Relaxed point defects in Mo5Ti25N29 (P4/m)

Each is one defect in a periodic cell, named by the atoms that it adds and removes. Nearby atoms may have rearranged, and its site needn't be the most stable one. Unless it was free, the lattice is the bulk crystal's, which may come from another functional.

One N vacancy (Mo10N57Ti50, net moment 1 μB), relaxed in r2SCAN:
117
Lattice="6.7051 -6.7051 0 6.7051 6.7051 0 0 0 12.6966" pbc="T T T"
Mo 7.438 -4.818 0
N 5.456 -3.974 0
Mo 3.38 -3.355 0
N 8.028 -2.724 0
Mo 6.083 -1.813 0
N 10.65 -1.392 0
N 3.947 -1.28 0
Mo 1.871 -0.553 0
Mo 8.527 -0.636 0
Mo 11.61 0.597 0
Mo 4.749 0.714 0
N 9.471 1.276 0
Mo 7.334 1.823 0
N 5.407 2.789 0
Mo 3.281 3.121 0
N 8.022 3.975 0
Mo 6.083 4.895 0
Ti 4.053 -1.355 2.049
Ti 10.772 -1.321 2.046
Ti 9.352 1.363 2.048
Ti 5.342 2.647 2.042
Ti 6.716 -6.692 2.062
Ti 5.332 -4.048 2.057
Ti 8.052 -2.667 2.061
N 2.022 -0.665 2.139
Ti 6.694 0.003 2.073
N 11.394 0.672 2.145
Ti 2.678 1.336 2.087
N 3.355 3.354 2.143
Ti 8.045 4.041 2.071
N 7.376 -4.69 2.158
N 6.038 -2.02 2.15
N 8.716 -0.663 2.151
N 4.685 0.658 2.164
N 7.357 2.015 2.152
N 10.05 3.358 2.17
N 6.042 4.696 2.151
N 6.705 -6.703 4.216
N 5.363 -4.021 4.217
N 8.045 -2.682 4.216
N 4.02 -1.34 4.217
N 10.724 -1.341 4.216
Ti 2.011 -0.669 4.236
N 6.705 0 4.218
N 2.68 1.343 4.222
N 9.386 1.34 4.216
N 5.362 2.685 4.214
Ti 3.352 3.353 4.24
N 8.043 4.024 4.221
Ti 7.373 -4.692 4.255
Ti 3.354 -3.352 4.273
Ti 6.031 -2.007 4.263
Ti 8.716 -0.673 4.258
Ti 4.692 0.673 4.259
Ti 11.398 0.669 4.264
Ti 7.376 2.009 4.257
Ti 6.03 4.7 4.263
N 7.373 -4.693 6.348
Ti 5.37 -4.024 6.348
N 10.057 -3.351 6.348
Ti 8.049 -2.683 6.348
N 6.034 -2.011 6.348
Ti 4.018 -1.34 6.348
Ti 10.725 -1.345 6.348
N 2.012 -0.668 6.348
N 8.717 -0.668 6.348
Ti 0.004 -0.001 6.348
Ti 6.703 0.002 6.348
N 4.691 0.672 6.348
N 11.397 0.67 6.348
Ti 2.677 1.35 6.348
Ti 9.383 1.341 6.348
N 7.371 2.012 6.348
Ti 5.36 2.688 6.348
N 10.056 3.352 6.348
Ti 8.039 4.023 6.348
N 6.033 4.695 6.348
Ti 7.373 -4.692 8.441
Ti 3.354 -3.352 8.423
Ti 6.031 -2.007 8.434
Ti 8.716 -0.673 8.439
Ti 4.692 0.673 8.437
Ti 11.398 0.669 8.433
Ti 7.376 2.009 8.439
Ti 6.03 4.7 8.434
N 6.705 -6.703 8.481
N 5.363 -4.021 8.48
N 8.045 -2.682 8.481
N 4.02 -1.34 8.48
N 10.724 -1.341 8.481
Ti 2.011 -0.669 8.461
N 6.705 0 8.479
N 2.68 1.343 8.474
N 9.386 1.34 8.481
N 5.362 2.685 8.482
Ti 3.352 3.353 8.457
N 8.043 4.024 8.475
N 7.376 -4.69 10.539
N 6.038 -2.02 10.546
N 8.716 -0.663 10.546
N 4.685 0.658 10.533
N 7.357 2.015 10.545
N 10.05 3.358 10.526
N 6.042 4.696 10.546
Ti 6.716 -6.692 10.635
Ti 5.332 -4.048 10.64
Ti 8.052 -2.667 10.636
Ti 4.053 -1.355 10.648
N 2.022 -0.665 10.558
Ti 6.694 0.003 10.624
N 11.394 0.672 10.551
Ti 2.678 1.336 10.609
Ti 9.352 1.363 10.649
N 3.355 3.354 10.554
Ti 8.045 4.041 10.626
Ti 10.772 -1.321 10.651
Ti 5.342 2.647 10.655
